Relaxed structures: amorphous Si58Al33Ti9 oxide

A learned potential made each cell by melting and quenching, and DFT then relaxed it at 0 K.

A cell of the glass, with its volume free (Al12O66Si21Ti3), relaxed in r2SCAN+rVV10:
102
Lattice="11.3154 0 0 0 11.3154 0 0 0 11.3154" pbc="T T T"
Si 7.895 4.107 0.107
O 8.612 0.421 0.425
O 3.005 7.01 0.626
O 4.039 9.639 0.613
Si 6.986 0.329 0.692
O 1.202 9.29 0.81
O 6.775 10.018 0.839
O 8.121 2.786 0.986
O 7.179 5.164 1.117
Si 5.942 6.173 1.157
Al 7.748 8.565 1.164
Si 9.217 1.653 1.306
O 10.678 2.377 1.395
O 6.214 7.757 1.674
Al 5.263 9.389 1.729
O 6.404 0.943 2.075
O 4.723 5.633 2.05
Si 1.052 8.901 2.409
O 9.329 6 2.451
O 0.011 7.674 2.528
O 8.873 8.727 2.465
O 9.105 1.177 2.831
Ti 3.444 6.731 2.822
Si 9.784 7.471 2.875
O 2.474 8.378 2.876
Ti 10.467 2.991 3.154
O 0.375 10.178 3.166
O 5.305 10.217 3.23
Si 5.897 0.363 3.531
O 8.774 3.562 3.497
O 0.126 4.418 3.74
O 2.494 5.493 3.689
Ti 8.563 5.302 3.988
O 6.941 6.069 4.039
O 4.65 7.441 3.972
O 4.899 1.377 4.26
O 7.291 0.12 4.464
Al 8.984 1.057 4.534
Si 1.542 4.518 4.53
O 9.535 7.234 4.529
O 10.745 1.825 4.569
O 2.067 2.936 4.572
Si 11.212 10.296 4.712
Si 5.992 7.159 4.844
O 9.612 10.711 4.927
O 6.816 8.518 5.135
Al 3.742 2.284 5.18
O 0.066 8.83 5.39
Al 7.812 9.913 5.358
O 0.927 11.252 5.482
Al 1.016 1.759 5.575
O 4.371 3.839 5.594
O 9.046 4.778 5.721
Si 10.182 7.869 5.884
O 1.37 5.107 6.032
O 8.435 2.008 6.213
O 5.515 6.307 6.156
O 2.782 1.25 6.252
Si 5.277 4.745 6.546
O 9.074 8.848 6.581
Si 8.299 3.748 6.68
O 6.718 3.99 6.659
O 10.745 6.719 6.795
O 0.32 2.648 6.873
Al 2.132 11.04 6.945
O 7.59 10.843 6.966
O 2.924 9.556 7.247
Si 0.744 5.924 7.273
Si 8.058 1.028 7.521
O 1.767 6.905 7.946
Al 8.823 9.947 7.943
O 4.569 4.796 8.006
O 0.921 0.05 8.105
O 8.931 3.717 8.13
O 9.397 0.375 8.28
Si 0.716 3.178 8.313
O 6.929 1.687 8.416
O 0.122 4.798 8.398
Al 2.572 8.362 8.406
O 2.312 3.352 8.458
Si 3.707 3.9 9.03
O 9.292 6.58 8.974
Al 11.061 0.666 9.147
Al 9.681 4.912 9.146
O 4.597 2.595 9.428
O 8.587 9.133 9.364
O 11.275 2.369 9.467
O 3.657 7.696 9.678
Si 6.141 2.244 9.755
O 1.741 9.167 9.833
Si 9.204 7.784 10.012
O 3.317 4.927 10.233
O 6.822 3.603 10.281
O 10.724 8.195 10.507
O 11.001 10.883 10.503
Si 3.85 6.389 10.647
Si 0.362 9.469 10.674
O 6.192 0.986 10.773
O 9.268 4.572 10.776
O 5.432 6.317 10.939
Al 2.857 8.684 11.217
O 8.329 7.499 11.31

A cell of the glass, with its volume free (Al12O66Si20Ti4), relaxed in r2SCAN+rVV10:
102
Lattice="11.1691 0 0 0 11.1691 0 0 0 11.1691" pbc="T T T"
O 0.371 9.452 0.048
O 0.756 3.149 0.057
Si 2.22 3.818 0.073
O 1.954 5.387 0.089
Si 1.728 10.346 0.056
O 9.423 5.311 0.404
Al 4.583 7.089 0.573
O 6.567 7.171 0.588
Si 7.44 10.928 0.871
O 10.083 1.543 1.055
Al 8.53 2.46 1.132
O 8.997 10.37 1.17
O 3.149 3.341 1.303
O 4.565 5.591 1.373
O 4.266 8.464 1.543
O 2.398 10.113 1.51
O 7.469 1.183 1.588
O 6.537 9.83 1.628
Al 9.559 8.792 1.805
Al 9.19 5.329 2.114
Si 4.046 4.325 2.242
Si 7.048 6.98 2.189
O 8.611 7.377 2.224
O 0.041 8.326 2.441
O 8.99 3.568 2.459
Si 5.318 9.201 2.469
Al 9.746 0.261 2.578
O 7.333 5.456 2.676
O 10.726 5.656 2.793
O 0.262 11.025 2.804
O 5.283 3.587 2.927
Ti 1.408 9.762 2.951
O 6.052 7.81 3.174
Si 0.109 6.988 3.416
O 3.101 4.815 3.464
O 9.163 9.821 3.525
O 4.815 10.29 3.523
O 9.362 1.407 3.778
Al 6.465 4.374 3.87
O 1.657 6.923 3.859
Si 9.012 2.917 4.024
O 2.393 9.933 4.465
O 7.578 3.303 4.606
Si 2.401 5.656 4.605
O 10.329 7.383 4.676
O 10.153 3.673 4.867
Si 3.961 10.014 4.914
Si 8.515 9.696 5.029
O 5.952 5.615 5.073
O 7.447 8.514 5.205
O 1.313 4.709 5.367
Al 5.953 7.65 5.4
O 4.518 8.603 5.395
O 7.871 11.133 5.45
O 3.349 6.195 5.77
O 4.168 0.037 5.982
Si 11.112 4.206 6.025
O 9.58 9.389 6.303
Ti 10.537 7.611 6.423
Si 5.981 5.457 6.745
O 10.338 5.539 6.696
O 1.06 7.638 6.707
Si 7.668 0.777 6.837
O 6.228 1.516 6.818
O 7.467 4.805 7.036
Al 2.674 7.036 7.131
O 5.971 7.015 7.083
Si 4.784 0.875 7.226
O 0.165 3.17 7.227
O 8.839 1.763 7.271
O 3.743 2.104 7.562
O 4.927 4.552 7.583
O 9.002 7.398 7.685
Ti 8.811 5.603 7.826
O 7.585 10.648 7.94
O 3.359 8.352 8.002
Al 8.767 9.229 8.004
Ti 3.369 3.816 8.133
Al 10.049 2.528 8.239
O 2.436 5.646 8.313
O 5.154 11.046 8.47
O 10.235 9.39 8.911
O 9.488 4.161 8.984
Si 6.384 10.16 9.232
O 7.494 8.773 9.27
Si 3.72 8.782 9.478
O 10.462 1.633 9.628
O 7.905 5.899 9.644
O 0.508 7.296 9.708
O 3.072 3.483 9.843
Al 1.967 6.389 9.885
O 5.238 9.1 9.897
O 2.704 9.91 10.033
Si 10.745 8.527 10.147
Si 8.676 4.594 10.374
O 3.472 7.354 10.362
Al 7.824 7.507 10.443
O 6.994 11.019 10.501
O 7.917 3.308 10.921
Si 0.041 1.713 11.028
O 1.288 0.7 11.092
O 9.424 8.071 11.094

A cell of the glass, with its volume free (Al12O66Si21Ti3), relaxed in r2SCAN+rVV10:
102
Lattice="11.0144 0 0 0 11.0144 0 0 0 11.0144" pbc="T T T"
O 1.221 9.686 0.026
Si 10.189 4.799 0.139
O 6.263 5.386 0.07
Si 2.539 8.744 0.146
O 7.418 7.841 0.197
Al 4.561 10.896 0.174
O 10.653 0.878 0.264
O 10.236 3.215 0.469
O 8.663 5.332 0.516
Si 10.845 10.282 0.54
O 3.702 9.555 0.844
O 2.087 7.411 0.943
O 0.164 5.601 1.106
Si 7.12 5.034 1.368
O 5.429 0.585 1.647
Al 10.954 2.048 1.637
Al 5.601 2.41 1.634
Si 1.101 6.627 1.904
Si 7.362 7.867 1.865
O 6.856 3.606 2.005
O 1.53 2.071 2.228
O 10.722 10.089 2.159
O 6.282 8.939 2.308
O 7.12 6.327 2.369
O 8.779 8.338 2.484
O 0.209 7.604 2.818
O 9.829 1.887 2.914
O 4.317 2.798 2.879
O 2.028 5.756 2.902
Al 6.232 10.552 2.863
Si 10.2 8.831 3.043
O 7.61 0.465 3.234
Al 2.811 1.812 3.276
O 3.351 0.21 3.686
Si 8.648 1.494 3.88
O 7.84 2.856 4.292
Al 4.297 3.637 4.465
O 5.839 4.697 4.509
Si 1.958 5.733 4.497
O 10.16 9.247 4.605
O 5.596 10.123 4.629
O 0.787 4.707 4.91
O 3.501 5.276 4.91
Si 3.971 10.468 4.924
O 2.836 2.664 4.965
O 3.432 8.974 5.148
Si 6.831 3.589 5.223
O 1.623 7.137 5.191
O 9.12 0.865 5.324
O 5.878 7.481 5.294
O 5.497 2.596 5.615
Al 5.06 6.003 5.572
Si 6.268 8.961 5.748
O 7.819 9.377 5.728
O 10.158 2.959 5.941
Si 9.414 9.355 6.046
Si 2.39 8.212 6.118
Si 11.003 4.264 6.243
O 3.949 0.396 6.254
O 0.816 1.137 6.413
Si 10.111 1.398 6.522
Al 2.103 2.357 6.548
O 7.478 4.164 6.562
O 1.456 9.299 6.746
O 10.167 5.402 6.95
O 9.682 8.048 6.951
O 10.095 10.559 7.004
O 5.097 5.131 7.067
Ti 4.973 1.634 7.168
O 3.166 7.315 7.239
O 5.601 9.25 7.2
O 1.238 3.793 7.269
Al 0.825 10.663 7.47
O 6.263 0.602 7.732
Si 6.442 4.62 7.768
O 3.249 2.099 7.963
Ti 10.181 6.789 8.121
O 9.885 1.733 8.163
O 6.086 3.101 8.447
O 0.834 7.293 8.498
Si 6.236 10.1 8.466
O 7.14 5.741 8.608
Si 2.45 7.032 8.704
O 7.681 9.497 8.726
O 1.551 0.299 8.861
Al 1.318 4.316 9.061
O 2.566 5.502 9.151
Si 2.436 1.512 9.434
O 9.036 7.138 9.533
O 10.742 4.963 9.616
O 2.99 8.178 9.697
Si 6.898 2.552 9.832
O 1.542 2.789 9.816
O 8.277 3.445 9.8
O 5.399 10.278 9.793
Ti 9.452 1.95 9.909
O 7.816 1.146 9.956
Al 8.447 8.736 10.04
Al 7.567 6.211 10.207
O 3.472 1.081 10.538
O 9.65 9.618 10.775
O 5.753 2.5 10.913
